Relaxed structures: F-43m CdTe(110) on I-42d CuGaSe2(110)

3 cells of CdTe(110) on 2 of CuGaSe2(110), with [1-1-2] along [1-10]; the film is strained by −1.0% and −2.3% in the plane and +1.8% along its normal. The learned potential PET-MAD placed the film on the substrate, for up to three pairs of terminations. DFT then relaxed up to 6 Å on each side of the interface, with the rest of the substrate held and the rest of the film rigid, and the same atoms of each slab alone.

The strained slab of F-43m CdTe(110) alone (30 Cd and 30 Te atoms), relaxed in r2SCAN+rVV10:
60
Lattice="4.6083 6.4309 0 -8.9742 6.4309 0 0 0 35.84" pbc="T T F"
Te -3.161 2.269 7.136
Te 1.366 2.269 7.136
Te -3.079 8.7 7.136
Cd -0.897 0.928 7.968
Cd -5.344 7.359 7.969
Cd -0.816 7.359 7.969
Cd -3.135 3.587 9.608
Cd 1.392 3.587 9.608
Cd -3.055 10.018 9.608
Te -5.395 5.263 9.762
Te -0.868 5.264 9.762
Te 3.66 5.264 9.762
Te 1.365 2.116 12.047
Cd -5.35 6.887 12.047
Cd -0.822 6.887 12.047
Cd 3.705 6.887 12.047
Te -3.082 8.547 12.047
Te 1.446 8.547 12.047
Cd -3.127 3.672 14.396
Cd 1.401 3.672 14.396
Te -5.386 5.331 14.396
Te -0.859 5.331 14.396
Te 3.669 5.331 14.396
Cd -3.046 10.103 14.396
Te 1.365 2.116 16.744
Cd -5.35 6.887 16.744
Cd -0.822 6.887 16.744
Cd 3.705 6.887 16.744
Te -3.082 8.547 16.744
Te 1.446 8.547 16.744
Cd -3.127 3.672 19.093
Cd 1.401 3.672 19.093
Te -5.386 5.331 19.093
Te -0.859 5.331 19.093
Te 3.669 5.331 19.093
Cd -3.046 10.103 19.093
Te 1.365 2.116 21.441
Cd -5.35 6.887 21.441
Cd -0.822 6.887 21.441
Cd 3.705 6.887 21.441
Te -3.082 8.547 21.441
Te 1.446 8.547 21.441
Cd -3.127 3.672 23.79
Cd 1.401 3.672 23.79
Te -5.386 5.331 23.79
Te -0.859 5.331 23.79
Te 3.669 5.331 23.79
Cd -3.046 10.103 23.79
Te 1.363 2.052 26.079
Te -3.084 8.483 26.079
Te 1.444 8.483 26.079
Cd -5.352 6.803 26.23
Cd -0.825 6.803 26.23
Cd 3.703 6.803 26.23
Cd -3.115 4.147 27.873
Cd 1.412 4.147 27.873
Cd -3.034 10.578 27.873
Te -5.38 5.491 28.704
Te -0.852 5.491 28.704
Te 3.675 5.491 28.704
